Relaxed structures from a DFT study of BI3 adsorbed on α-cristobalite SiO2(101) with 4.9 single silanols per nm²

They can include metastable forms and reference structures, such as a clean host or a free molecule. Learned potentials proposed many of the starting structures, and made any amorphous part.

A slab (BH16I3O64Si32), relaxed in r2SCAN+rVV10 with the first 40 atoms held:
116
Lattice="12.8567 0 0 -2.0524 12.6918 0 0 0 29" pbc="T T F"
H 7.08 2.814 5
H 3.353 5.987 5
H -0.375 9.16 5
H 8.755 12.333 5
H 1.73 0.184 5.474
H 10.859 3.357 5.474
H 7.132 6.53 5.474
H 3.405 9.703 5.474
O 5.86 1.102 6.332
O 2.133 4.275 6.332
O 11.262 7.448 6.332
O 7.535 10.621 6.332
Si 6.589 2.542 6.355
Si 2.862 5.715 6.355
Si -0.866 8.888 6.355
Si 8.264 12.061 6.355
Si 2.254 0.294 6.843
O 9.267 0.518 6.773
Si 11.383 3.467 6.843
O 5.539 3.691 6.773
Si 7.656 6.64 6.843
O 1.812 6.864 6.773
Si 3.929 9.813 6.843
O 10.941 10.037 6.773
O 0 2.816 6.898
O 9.129 5.989 6.898
O 5.402 9.162 6.898
O 1.675 12.335 6.898
Si 5.232 0.017 7.345
O 2.383 1.84 7.29
Si 1.505 3.19 7.345
O 11.512 5.013 7.29
Si 10.634 6.363 7.345
O 7.785 8.186 7.29
Si 6.907 9.536 7.345
O 4.058 11.358 7.29
O 7.806 2.577 7.414
O 4.078 5.75 7.414
O 0.351 8.923 7.414
O 9.48 12.096 7.414
Si 1.646 8.066 7.846
Si 10.777 11.236 7.85
Si 9.106 1.719 7.855
O 10.408 2.673 7.866
Si 5.376 4.896 7.858
O 6.683 5.845 7.864
O 2.956 9.015 7.866
O -0.774 12.189 7.863
O 5.256 0.623 8.845
O 1.52 3.819 8.831
O 10.655 6.987 8.832
O 7.003 10.176 8.816
O 1.415 7.495 9.335
O 10.556 10.641 9.332
O 8.91 1.153 9.359
O 5.167 4.383 9.378
O 5.605 8.412 10.171
Si 6.361 9.841 10.242
Si 4.604 0.348 10.295
O 0.149 2.117 10.276
Si 0.901 3.551 10.299
O 9.287 5.277 10.285
Si 10.055 6.705 10.301
O 1.739 11.647 10.255
O 5.267 10.997 10.559
O 3.652 1.575 10.695
O -0.125 4.737 10.677
O 9.012 7.881 10.681
Si 1.953 7.668 10.847
Si 11.092 10.815 10.85
Si 9.439 1.308 10.886
Si 5.683 4.53 10.909
O 7.16 3.912 11.044
O 3.438 7.035 10.954
O -0.304 10.145 10.996
O 10.913 0.698 11.058
O -1.614 12.373 11.235
Si 4.948 7.456 11.298
O 2.098 9.222 11.277
O 5.805 0.274 11.397
Si 12.458 1.056 11.38
O 9.483 2.845 11.358
O 2.092 3.568 11.39
Si 8.698 4.254 11.403
O 5.779 6.08 11.406
O 11.232 6.732 11.4
O 7.476 9.882 11.399
Si 1.21 10.574 11.356
Si 5.102 12.16 11.65
O 8.421 0.423 11.809
Si 3.398 2.725 11.813
Si -0.307 5.885 11.816
O 0.973 6.874 11.842
Si 8.809 9.034 11.798
O 10.061 10.053 11.831
O 4.678 3.714 11.868
O 5.034 8.401 12.65
H 4.983 10.172 12.839
O 1.365 11.293 12.796
O 12.571 1.673 12.868
O 8.928 4.862 12.888
O 4.926 11.154 13.04
H 8.702 5.78 13.076
O 8.59 8.27 13.21
H 0.59 1.8 13.25
O 3.046 2.083 13.256
O -0.435 5.277 13.302
H 11.651 4.741 13.509
H 4.605 8.124 13.471
H 3.652 1.44 13.642
H 1.681 10.794 13.562
H 8.194 8.778 13.93
B 4.939 11.414 14.537
I 6.356 0.819 14.877
I 7.013 11.017 15.28
I 3.466 9.928 15.413

A slab (BH16I3O64Si32), relaxed in r2SCAN+rVV10 with the first 40 atoms held:
116
Lattice="12.8567 0 0 -2.0524 12.6918 0 0 0 29" pbc="T T F"
H 7.08 2.814 5
H 3.353 5.987 5
H -0.375 9.16 5
H 8.755 12.333 5
H 1.73 0.184 5.474
H 10.859 3.357 5.474
H 7.132 6.53 5.474
H 3.405 9.703 5.474
O 5.86 1.102 6.332
O 2.133 4.275 6.332
O 11.262 7.448 6.332
O 7.535 10.621 6.332
Si 6.589 2.542 6.355
Si 2.862 5.715 6.355
Si -0.866 8.888 6.355
Si 8.264 12.061 6.355
Si 2.254 0.294 6.843
O 9.267 0.518 6.773
Si 11.383 3.467 6.843
O 5.539 3.691 6.773
Si 7.656 6.64 6.843
O 1.812 6.864 6.773
Si 3.929 9.813 6.843
O 10.941 10.037 6.773
O 0 2.816 6.898
O 9.129 5.989 6.898
O 5.402 9.162 6.898
O 1.675 12.335 6.898
Si 5.232 0.017 7.345
O 2.383 1.84 7.29
Si 1.505 3.19 7.345
O 11.512 5.013 7.29
Si 10.634 6.363 7.345
O 7.785 8.186 7.29
Si 6.907 9.536 7.345
O 4.058 11.358 7.29
O 7.806 2.577 7.414
O 4.078 5.75 7.414
O 0.351 8.923 7.414
O 9.48 12.096 7.414
Si 9.101 1.718 7.848
O 10.409 2.668 7.867
Si 5.38 4.893 7.852
O 6.681 5.85 7.862
Si 1.651 8.064 7.852
O 2.952 9.021 7.863
Si 10.78 11.238 7.852
O -0.776 12.195 7.864
O 5.233 0.661 8.825
O 1.525 3.803 8.838
O 10.662 7.007 8.823
O 6.941 10.186 8.819
O 8.861 1.145 9.339
O 1.466 7.48 9.347
O 10.595 10.659 9.35
O 5.211 4.327 9.354
O 9.264 5.302 10.238
O 5.468 8.521 10.207
Si 4.581 0.44 10.282
O 0.079 2.181 10.322
Si 0.886 3.585 10.3
Si 10.006 6.741 10.267
Si 6.261 9.931 10.253
O 1.733 11.72 10.279
O 3.584 1.659 10.635
O -0.12 4.809 10.619
O 8.958 7.922 10.608
O 5.247 11.138 10.59
Si 9.377 1.321 10.86
Si 5.703 4.555 10.882
Si 1.954 7.708 10.876
Si 11.064 10.854 10.888
O 10.843 0.667 11.01
O 7.171 3.936 11.129
O 3.423 7.091 11.122
O -0.319 10.25 11.136
O 5.825 6.124 11.245
O 2.074 9.278 11.22
O 9.528 2.876 11.269
O -1.695 12.417 11.285
O 5.766 0.443 11.382
Si 12.359 1.092 11.368
O 2.045 3.605 11.425
Si 8.724 4.273 11.376
O 11.167 6.787 11.393
Si 4.967 7.485 11.356
O 7.418 9.928 11.384
Si 1.226 10.642 11.383
Si 8.736 9.061 11.74
Si 5.013 12.251 11.744
O 8.351 0.543 11.843
Si 3.398 2.785 11.796
O 4.649 3.802 11.84
Si -0.361 5.939 11.755
O 0.905 6.941 11.841
O 10.012 10.05 11.819
O 12.51 1.783 12.838
O 8.962 4.954 12.839
O 5.183 8.191 12.812
O 1.412 11.262 12.874
H 9.871 4.922 13.169
O -0.715 5.235 13.181
H 6.078 8.134 13.174
O 8.397 8.362 13.172
H 2.317 11.426 13.171
O 4.672 11.522 13.158
O 3.293 2.13 13.269
H 8.778 7.494 13.347
H 4.973 10.614 13.277
H 2.605 1.475 13.417
H -0.22 4.443 13.417
H 12.149 1.274 13.575
I 8.169 12.059 14.612
I -1.148 11.145 14.924
B 9.688 10.827 15.461
I 9.146 9.275 16.794

A slab (H16O64Si32), relaxed in r2SCAN+rVV10 with the first 40 atoms held:
112
Lattice="12.8567 0 0 -2.0524 12.6918 0 0 0 25" pbc="T T F"
H 7.08 2.814 5
H 3.353 5.987 5
H -0.375 9.16 5
H 8.755 12.333 5
H 1.73 0.184 5.474
H 10.859 3.357 5.474
H 7.132 6.53 5.474
H 3.405 9.703 5.474
O 5.86 1.102 6.332
O 2.133 4.275 6.332
O 11.262 7.448 6.332
O 7.535 10.621 6.332
Si 6.589 2.542 6.355
Si 2.862 5.715 6.355
Si -0.866 8.888 6.355
Si 8.264 12.061 6.355
Si 2.254 0.294 6.843
O 9.267 0.518 6.773
Si 11.383 3.467 6.843
O 5.539 3.691 6.773
Si 7.656 6.64 6.843
O 1.812 6.864 6.773
Si 3.929 9.813 6.843
O 10.941 10.037 6.773
O 0 2.816 6.898
O 9.129 5.989 6.898
O 5.402 9.162 6.898
O 1.675 12.335 6.898
Si 5.232 0.017 7.345
O 2.383 1.84 7.29
Si 1.505 3.19 7.345
O 11.512 5.013 7.29
Si 10.634 6.363 7.345
O 7.785 8.186 7.29
Si 6.907 9.536 7.345
O 4.058 11.358 7.29
O 7.806 2.577 7.414
O 4.078 5.75 7.414
O 0.351 8.923 7.414
O 9.48 12.096 7.414
Si 1.648 8.065 7.845
Si 10.782 11.239 7.849
Si 9.104 1.719 7.856
O 10.408 2.673 7.864
Si 5.375 4.892 7.852
O 6.68 5.845 7.866
O 2.955 9.016 7.865
O -0.774 12.195 7.863
O 5.275 0.667 8.819
O 1.513 3.832 8.826
O 10.664 6.988 8.831
O 6.947 10.142 8.842
O 1.419 7.49 9.333
O 10.613 10.655 9.346
O 8.906 1.156 9.358
O 5.151 4.337 9.353
O 1.812 11.65 10.208
Si 4.62 0.389 10.26
O 0.085 2.176 10.269
Si 0.872 3.59 10.286
O 9.214 5.334 10.277
Si 10.022 6.738 10.285
O 5.523 8.474 10.294
Si 6.315 9.887 10.301
O 3.58 1.569 10.614
O 9.004 7.95 10.618
O 5.296 11.093 10.636
O -0.135 4.796 10.652
Si 1.956 7.676 10.845
Si 9.403 1.34 10.892
Si 5.662 4.484 10.882
Si -1.732 10.882 10.867
O 7.14 3.864 11.027
O 3.417 7.003 10.984
O 10.876 0.715 11.087
O -0.262 10.262 11.106
O 2.123 9.237 11.234
O -1.631 12.446 11.235
O 9.508 2.897 11.309
O 5.775 6.036 11.346
Si 1.29 10.616 11.348
O 5.784 0.402 11.383
Si 12.412 1.112 11.377
O 2.06 3.587 11.382
Si 8.665 4.27 11.375
O 11.181 6.754 11.407
Si 4.931 7.413 11.358
O 7.475 9.889 11.43
O 8.369 0.537 11.846
Si 3.354 2.698 11.755
O 4.642 3.676 11.842
Si -0.334 5.929 11.8
O 0.928 6.938 11.841
Si 8.836 9.079 11.765
O 10.084 10.102 11.832
Si 5.048 12.234 11.759
O 5.049 8.159 12.806
O 1.514 11.301 12.812
O 12.542 1.737 12.866
O 8.869 4.875 12.869
H 8.672 5.805 13.026
H 2.423 11.284 13.142
H 0.573 1.918 13.199
O 3.01 1.986 13.176
O 8.693 8.312 13.198
O 4.686 11.521 13.181
H 3.305 1.078 13.298
O -0.458 5.301 13.282
H 5.083 10.658 13.341
H 11.677 4.687 13.445
H 4.958 7.62 13.594
H 9.287 8.589 13.897
